Relaxed structures: P-3m1 Mg3Sb2(10-11) on Pnnm RuAs2(101)

3 cells of Mg3Sb2(10-11) on 3 of RuAs2(101), with [11-2-3] along [1-1-1]; the film is strained by +4.0% and −1.5% in the plane and −0.9% along its normal. The learned potential PET-MAD placed the film on the substrate, for up to three pairs of terminations. DFT then relaxed up to 6 Å on each side of the interface, with the rest of the substrate held and the rest of the film rigid, and the same atoms of each slab alone.

The interface (108 As, 63 Mg, 54 Ru and 42 Sb atoms), relaxed in r2SCAN+rVV10:
267
Lattice="6.1928 6.1973 0 -12.3855 6.1973 0 0 0 60.48" pbc="T T F"
As 0.852 1.484 7.432
As -3.947 4.581 7.424
As 2.245 4.581 7.424
As -5.341 7.682 7.432
As 0.852 7.682 7.432
As -3.948 10.778 7.424
Ru -3.164 2.346 7.902
Ru -6.122 5.446 7.899
Ru 0.07 5.446 7.899
Ru -9.357 8.543 7.902
Ru -3.165 8.543 7.902
Ru -6.122 11.643 7.899
As -0.841 3.191 8.012
As -8.443 6.291 8.011
As -2.25 6.291 8.011
As 3.943 6.291 8.011
As -7.034 9.389 8.012
As -0.841 9.389 8.012
As -3.925 3.123 9.994
As 2.267 3.124 9.994
As -11.555 6.218 9.993
As -5.362 6.218 9.993
As 0.831 6.218 9.993
As -3.925 9.321 9.994
Ru -6.203 3.924 10.421
Ru -0.011 3.924 10.421
Ru -9.277 7.022 10.418
Ru -3.084 7.022 10.418
Ru 3.109 7.022 10.418
Ru -6.203 10.121 10.421
As -0.84 1.666 10.823
As -8.446 4.767 10.824
As -2.253 4.767 10.824
As 3.94 4.767 10.824
As -7.033 7.863 10.823
As -0.84 7.863 10.823
As -5.366 4.756 12.57
As 0.827 4.756 12.57
As -10.116 7.855 12.57
As -3.923 7.855 12.57
As 2.269 7.855 12.57
As -5.366 10.954 12.57
Ru 0 2.468 13.016
Ru -9.289 5.566 13.016
Ru -3.096 5.566 13.016
Ru 3.096 5.566 13.016
Ru -6.193 8.665 13.016
Ru 0 8.665 13.016
As -2.269 3.278 13.463
As -7.02 6.377 13.463
As -0.827 6.377 13.463
As 5.366 6.377 13.463
As -8.462 9.475 13.463
As -2.269 9.475 13.463
As -5.366 3.312 15.19
As 0.827 3.312 15.19
As -10.116 6.411 15.19
As -3.923 6.411 15.19
As 2.269 6.411 15.19
As -5.366 9.509 15.19
Ru 0 1.024 15.636
Ru -3.096 4.122 15.636
Ru 3.096 4.122 15.636
Ru -6.193 7.221 15.636
Ru 0 7.221 15.636
Ru -3.096 10.319 15.636
As -2.269 1.834 16.083
As -7.02 4.932 16.083
As -0.827 4.932 16.083
As -8.462 8.031 16.083
As -2.269 8.031 16.083
As -7.02 11.13 16.083
As 0.827 1.868 17.81
As -3.923 4.966 17.81
As 2.269 4.966 17.81
As -5.366 8.065 17.81
As 0.827 8.065 17.81
As -3.923 11.164 17.81
Ru -3.096 2.678 18.256
Ru -6.193 5.777 18.256
Ru 0 5.777 18.256
Ru -9.289 8.875 18.256
Ru -3.096 8.875 18.256
Ru -6.193 11.974 18.256
As -0.827 3.488 18.703
As -8.462 6.587 18.703
As -2.269 6.587 18.703
As 3.923 6.587 18.703
As -7.02 9.685 18.703
As -0.827 9.685 18.703
As -3.923 3.522 20.43
As 2.269 3.522 20.43
As -11.559 6.621 20.43
As -5.366 6.621 20.43
As 0.827 6.621 20.43
As -3.923 9.72 20.43
Ru -6.193 4.332 20.876
Ru 0 4.332 20.876
Ru -9.289 7.431 20.876
Ru -3.096 7.431 20.876
Ru 3.096 7.431 20.876
Ru -6.193 10.53 20.876
As -0.827 2.044 21.323
As -8.462 5.143 21.323
As -2.269 5.143 21.323
As 3.923 5.143 21.323
As -7.02 8.241 21.323
As -0.827 8.241 21.323
As -3.923 2.078 23.05
As -5.366 5.177 23.05
As 0.827 5.177 23.05
As -10.116 8.275 23.05
As -3.923 8.275 23.05
As -5.366 11.374 23.05
Ru 0 2.888 23.496
Ru -9.289 5.987 23.496
Ru -3.096 5.987 23.496
Ru 3.096 5.987 23.496
Ru -6.193 9.086 23.496
Ru 0 9.086 23.496
As -0.827 0.6 23.943
As -2.269 3.699 23.943
As -7.02 6.797 23.943
As -0.827 6.797 23.943
As -8.462 9.896 23.943
As -2.269 9.896 23.943
As 2.263 6.821 25.647
As -5.356 3.719 25.669
As 0.814 3.726 25.666
As -10.118 6.814 25.67
As -3.93 6.82 25.674
As -5.356 9.908 25.672
Ru 0.008 1.45 26.097
Ru -3.105 4.542 26.105
Ru 3.076 4.535 26.097
Ru -6.192 7.646 26.131
Ru 0.01 7.638 26.105
Ru -3.1 10.736 26.121
As -2.272 2.239 26.535
As 5.344 5.348 26.497
As -0.834 5.373 26.543
As -8.462 8.473 26.533
As -7.012 5.331 26.562
As -2.281 8.431 26.575
As 0.851 2.151 28.326
As 2.222 5.318 28.295
As -3.884 5.353 28.314
As 0.918 8.38 28.307
As -10.189 5.265 28.36
As -5.333 8.414 28.393
Ru -6.253 12.291 28.59
Ru -3.026 3.095 28.656
Ru -6.189 6.166 28.728
Ru -0.01 6.207 28.686
Ru -9.284 9.247 28.711
Ru -3.058 9.278 28.709
As -7.019 3.832 29.038
As -8.482 6.971 28.96
As -0.775 3.923 29.051
As 3.901 6.944 29.115
As -2.274 6.962 29.221
As -6.979 10.071 29.216
Mg -4.861 3.621 30.651
Mg -0.249 1.361 30.914
Mg 2.814 4.889 30.865
Mg -7.931 5.482 31.094
Sb -9.667 8.044 31.246
Sb -5.331 6.463 31.315
Sb -2.044 3.574 31.374
Sb 0.514 6.937 31.465
Sb -3.463 9.44 31.49
Mg -2.435 6.434 31.833
Mg -6.567 9.031 31.787
Mg -10.835 5.581 32.544
Sb 4.955 5.412 32.656
Mg 3.06 7.476 32.713
Mg -0.936 9.088 32.744
Mg -1.291 4.098 34.133
Mg -5.459 5.96 34.061
Mg -9.351 8.413 34.095
Sb 1.404 4.363 34.804
Sb -2.704 6.492 34.807
Sb -6.648 8.414 34.863
Mg 0.639 7.118 35.347
Mg -3.774 9.227 35.293
Sb -6.616 3.729 35.423
Mg 4.919 5.227 35.4
Sb -10.622 5.986 35.382
Sb -2.532 1.828 35.514
Mg 0.265 2.078 36.213
Mg -3.864 4.143 36.213
Mg -7.992 6.209 36.213
Mg 1.771 4.666 37.597
Mg -2.357 6.731 37.597
Mg -6.486 8.797 37.597
Sb 4.524 4.972 38.239
Sb 0.395 7.037 38.239
Sb -3.733 9.103 38.239
Mg -2.638 1.624 38.621
Mg -6.767 3.69 38.621
Mg -10.895 5.756 38.621
Sb 0.529 2.41 39.002
Sb -3.599 4.475 39.002
Sb -7.728 6.541 39.002
Mg -0.845 4.781 39.643
Mg -4.974 6.847 39.643
Mg -9.103 8.912 39.643
Mg 4.789 5.303 41.026
Mg 0.661 7.369 41.026
Mg -3.468 9.435 41.026
Sb -2.779 1.478 41.668
Sb -6.908 3.543 41.668
Sb -11.036 5.609 41.668
Mg 0.38 2.262 42.051
Mg -3.749 4.328 42.051
Mg -7.877 6.393 42.051
Sb -0.581 5.113 42.432
Sb -4.71 7.179 42.432
Sb -8.838 9.244 42.432
Mg 2.173 5.418 43.073
Mg -1.956 7.484 43.073
Mg -6.084 9.55 43.073
Mg -2.514 1.809 44.456
Mg -6.643 3.875 44.456
Mg -10.771 5.941 44.456
Sb 0.239 2.115 45.098
Sb -3.89 4.181 45.098
Sb -8.018 6.247 45.098
Mg -0.731 4.965 45.481
Mg -4.859 7.031 45.481
Mg -8.988 9.097 45.481
Sb 2.437 5.75 45.861
Sb -1.692 7.816 45.861
Sb -5.82 9.882 45.861
Mg 5.191 6.056 46.503
Mg 1.062 8.122 46.503
Mg -3.066 10.187 46.503
Mg 0.504 2.447 47.886
Mg -3.624 4.512 47.886
Mg -7.753 6.578 47.886
Sb -0.872 4.818 48.528
Sb -5 6.884 48.528
Sb -9.129 8.95 48.528
Mg 2.173 5.537 49.002
Mg -1.955 7.602 49.002
Mg -6.084 9.668 49.002
Sb 5.531 6.367 49.253
Sb 1.403 8.433 49.253
Sb -2.725 10.499 49.253
Mg -2.06 2.553 49.984
Mg -6.189 4.618 49.984
Mg -10.317 6.684 49.984
Mg -0.557 5.103 51.308
Mg -4.686 7.169 51.308
Mg -8.814 9.235 51.308
Mg 4.999 6.138 52.046
Mg 0.87 8.204 52.046
Mg -3.258 10.27 52.046
Sb 2.154 5.441 52.093
Sb -1.974 7.507 52.093
Sb -6.103 9.573 52.093
Sb -1.701 2.767 52.814
Sb -5.83 4.833 52.814
Sb -9.958 6.899 52.814
Mg 1.008 3.047 53.142
Mg -3.121 5.113 53.142
Mg -7.249 7.179 53.142

The strained slab of P-3m1 Mg3Sb2(10-11) alone (63 Mg and 42 Sb atoms), relaxed in r2SCAN+rVV10:
105
Lattice="6.1928 6.1973 0 -12.3855 6.1973 0 0 0 35.84" pbc="T T F"
Mg -0.187 1.486 6.817
Mg -4.311 3.561 6.823
Mg -8.452 5.612 6.813
Sb -5.746 5.895 7.15
Sb -1.602 3.833 7.155
Sb -9.866 7.959 7.154
Sb 4.862 5.29 7.841
Sb 0.741 7.361 7.844
Sb -3.397 9.418 7.842
Mg 2.015 4.598 7.93
Mg -2.098 6.668 7.936
Mg -6.243 8.727 7.931
Mg -2.753 1.48 8.653
Mg -6.891 3.547 8.65
Mg -11.018 5.607 8.655
Mg -1.273 4.044 9.978
Mg -5.406 6.106 9.971
Mg -9.533 8.17 9.976
Sb 1.451 4.351 10.713
Sb -2.684 6.416 10.713
Sb -6.81 8.482 10.714
Mg 4.853 5.188 10.963
Mg 0.742 7.261 10.962
Mg -3.393 9.323 10.966
Sb -2.449 1.771 11.439
Sb -6.58 3.835 11.437
Sb -10.709 5.9 11.439
Mg 0.298 2.086 12.075
Mg -3.83 4.152 12.075
Mg -7.959 6.217 12.075
Mg 1.804 4.674 13.459
Mg -2.324 6.74 13.459
Mg -6.453 8.805 13.459
Sb 4.557 4.98 14.1
Sb 0.429 7.046 14.1
Sb -3.7 9.111 14.1
Mg -2.605 1.633 14.483
Mg -6.733 3.698 14.483
Mg -10.862 5.764 14.483
Sb 0.562 2.418 14.864
Sb -3.566 4.484 14.864
Sb -7.695 6.549 14.864
Mg -0.812 4.789 15.505
Mg -4.941 6.855 15.505
Mg -9.069 8.921 15.505
Mg 4.822 5.311 16.888
Mg 0.694 7.377 16.888
Mg -3.435 9.443 16.888
Sb -2.746 1.486 17.53
Sb -6.875 3.552 17.53
Sb -11.003 5.617 17.53
Mg 0.413 2.27 17.913
Mg -3.715 4.336 17.913
Mg -7.844 6.402 17.913
Sb -0.548 5.121 18.294
Sb -4.677 7.187 18.294
Sb -8.805 9.253 18.294
Mg 2.206 5.426 18.935
Mg -1.923 7.492 18.935
Mg -6.051 9.558 18.935
Mg -2.481 1.817 20.318
Mg -6.609 3.883 20.318
Mg -10.738 5.949 20.318
Sb 0.272 2.123 20.96
Sb -3.856 4.189 20.96
Sb -7.985 6.255 20.96
Mg -0.697 4.973 21.343
Mg -4.826 7.039 21.343
Mg -8.954 9.105 21.343
Sb 2.47 5.759 21.723
Sb -1.659 7.824 21.723
Sb -5.787 9.89 21.723
Mg 5.224 6.064 22.365
Mg 1.095 8.13 22.365
Mg -3.033 10.196 22.365
Mg 0.537 2.455 23.748
Mg -3.591 4.521 23.748
Mg -7.72 6.586 23.748
Sb -0.838 4.827 24.39
Sb -4.967 6.893 24.39
Sb -9.095 8.958 24.39
Mg 2.206 5.545 24.864
Mg -1.922 7.611 24.864
Mg -6.051 9.676 24.864
Sb 5.565 6.376 25.115
Sb 1.436 8.441 25.115
Sb -2.692 10.507 25.115
Mg -2.027 2.561 25.846
Mg -6.156 4.627 25.846
Mg -10.284 6.692 25.846
Mg -0.524 5.112 27.17
Mg -4.653 7.177 27.17
Mg -8.781 9.243 27.17
Mg 5.032 6.146 27.908
Mg 0.903 8.212 27.908
Mg -3.225 10.278 27.908
Sb 2.188 5.449 27.955
Sb -1.941 7.515 27.955
Sb -6.069 9.581 27.955
Sb -1.668 2.775 28.676
Sb -5.797 4.841 28.676
Sb -9.925 6.907 28.676
Mg 1.041 3.055 29.004
Mg -3.087 5.121 29.004
Mg -7.216 7.187 29.004
